Relaxed point defects in NiCu3Sc2 (R-3m)

Each is one defect in a periodic cell, named by the atoms that it adds and removes. Nearby atoms may have rearranged, and its site needn't be the most stable one. Unless it was free, the lattice is the bulk crystal's, which may come from another functional.

One Sc vacancy (Cu24Ni8Sc15), relaxed in r2SCAN:
47
Lattice="4.9517 8.5766 0 4.9517 -8.5766 0 0 5.7178 -8.1293" pbc="T T T"
Sc 4.952 8.577 -7.654
Sc 4.952 0.175 -7.512
Sc 2.628 4.201 -7.512
Sc 7.276 4.201 -7.512
Cu 1.248 6.438 -6.202
Cu 8.655 6.438 -6.202
Cu 4.952 12.853 -6.202
Cu 3.739 2.159 -6.11
Cu 6.164 2.159 -6.11
Cu 4.952 4.259 -6.11
Cu 3.716 6.435 -6.098
Cu 6.187 6.435 -6.098
Cu 2.479 8.577 -6.098
Cu 7.424 8.577 -6.098
Cu 3.715 10.717 -6.098
Cu 6.189 10.717 -6.098
Sc 4.952 8.577 -4.473
Sc 4.952 -0.639 -4.344
Sc 1.922 4.608 -4.344
Sc 7.981 4.608 -4.344
Ni 4.952 2.859 -4.105
Ni 2.56 7.196 -4.047
Ni 7.343 7.196 -4.047
Ni 4.952 11.338 -4.047
Sc 2.664 1.538 -3.709
Sc 7.239 1.538 -3.709
Sc 4.952 5.5 -3.709
Cu 3.647 -0.673 -1.987
Cu 6.256 -0.673 -1.987
Cu 4.952 1.426 -2.041
Cu 1.241 3.495 -1.987
Cu 8.663 3.495 -1.987
Cu 3.711 3.575 -2.041
Cu 6.193 3.575 -2.041
Cu 2.545 5.755 -1.987
Cu 7.358 5.755 -1.987
Cu 3.725 7.869 -2.031
Cu 6.178 7.869 -2.031
Cu 4.952 9.993 -2.031
Sc 4.952 -2.859 -0.951
Sc 2.405 1.389 -0.519
Sc 7.498 1.389 -0.519
Sc 4.952 5.799 -0.519
Ni 4.952 0.02 -0.007
Ni 2.494 4.278 -0.007
Ni 7.41 4.278 -0.007
Ni 4.952 8.577 -0.022

One Ni vacancy (Cu24Ni7Sc16), relaxed in r2SCAN:
47
Lattice="4.9517 8.5766 0 4.9517 -8.5766 0 0 5.7178 -8.1293" pbc="T T T"
Sc 4.952 0.062 -7.623
Sc 2.53 4.257 -7.623
Sc 7.374 4.257 -7.623
Sc 4.952 8.577 -7.602
Cu 3.726 -2.151 -6.115
Cu 2.484 -0.008 -6.1
Cu 7.42 -0.008 -6.1
Cu 3.716 2.145 -6.095
Cu 6.188 2.145 -6.095
Cu 1.235 2.155 -6.1
Cu 8.669 2.155 -6.1
Cu 0 4.302 -6.115
Cu 4.952 4.286 -6.095
Cu 1.226 6.426 -6.115
Cu 3.703 6.43 -6.1
Cu 6.201 6.43 -6.1
Sc 4.952 -0.009 -4.55
Sc 2.468 4.293 -4.55
Sc 7.435 4.293 -4.55
Sc 4.952 8.577 -4.547
Ni 2.476 -1.429 -4.065
Ni 0 2.859 -4.065
Ni 4.952 2.859 -4.065
Ni 2.476 7.147 -4.065
Sc 4.952 -2.859 -3.582
Sc 2.468 1.425 -3.58
Sc 7.435 1.425 -3.58
Sc 4.952 5.727 -3.58
Cu 1.226 -0.708 -2.015
Cu 3.703 -0.712 -2.03
Cu 6.201 -0.712 -2.03
Cu 0 1.416 -2.015
Cu 4.952 1.432 -2.035
Cu 1.235 3.563 -2.03
Cu 3.716 3.572 -2.035
Cu 6.188 3.572 -2.035
Cu 8.669 3.563 -2.03
Cu 2.484 5.726 -2.03
Cu 7.42 5.726 -2.03
Cu 3.726 7.869 -2.015
Sc 4.952 -2.859 -0.528
Sc 2.53 1.461 -0.506
Sc 7.374 1.461 -0.506
Sc 4.952 5.656 -0.506
Ni 2.476 -4.288 0
Ni 4.952 0 0
Ni 2.476 4.288 0

One Cu vacancy (Cu23Ni8Sc16), relaxed in r2SCAN:
47
Lattice="4.9517 8.5766 0 4.9517 -8.5766 0 0 5.7178 -8.1293" pbc="T T T"
Ni 2.476 1.435 -8.126
Sc 4.941 0 -7.637
Sc 2.476 4.303 -7.639
Sc 7.428 4.291 -7.631
Sc 4.962 8.577 -7.637
Cu 2.476 0 -6.097
Cu 1.239 2.147 -6.092
Cu 3.713 2.147 -6.092
Cu 6.189 2.144 -6.094
Cu 0 4.288 -6.097
Cu 4.952 4.288 -6.097
Cu 1.238 6.433 -6.1
Cu 3.714 6.433 -6.1
Cu 6.191 6.43 -6.102
Cu 8.664 6.43 -6.102
Cu 2.476 8.577 -6.097
Cu 3.714 10.72 -6.094
Sc 4.941 0 -4.556
Sc 2.476 4.286 -4.563
Sc 7.428 4.273 -4.555
Sc 4.962 8.577 -4.556
Ni 7.428 -1.423 -4.065
Ni 0.016 2.874 -4.051
Ni 4.936 2.874 -4.051
Ni 7.428 7.142 -4.068
Sc 4.929 -2.852 -3.591
Sc 2.476 1.442 -3.576
Sc 7.428 1.422 -3.57
Sc 4.975 5.725 -3.591
Cu 3.724 -4.998 -2.028
Cu 6.209 -4.962 -2.018
Cu 2.476 -2.859 -2.032
Cu 6.209 -0.756 -2.047
Cu 3.724 -0.72 -2.036
Cu 0 1.429 -2.032
Cu 4.952 1.429 -2.032
Cu 3.695 3.615 -2.018
Cu 6.179 3.579 -2.028
Cu 3.695 7.82 -2.047
Cu 6.179 7.857 -2.036
Sc 4.929 -2.866 -0.474
Sc 2.476 1.437 -0.495
Sc 7.428 1.417 -0.488
Sc 4.975 5.71 -0.474
Ni 4.968 -0.015 -0.013
Ni 9.887 -0.015 -0.013
Ni 2.476 4.282 0
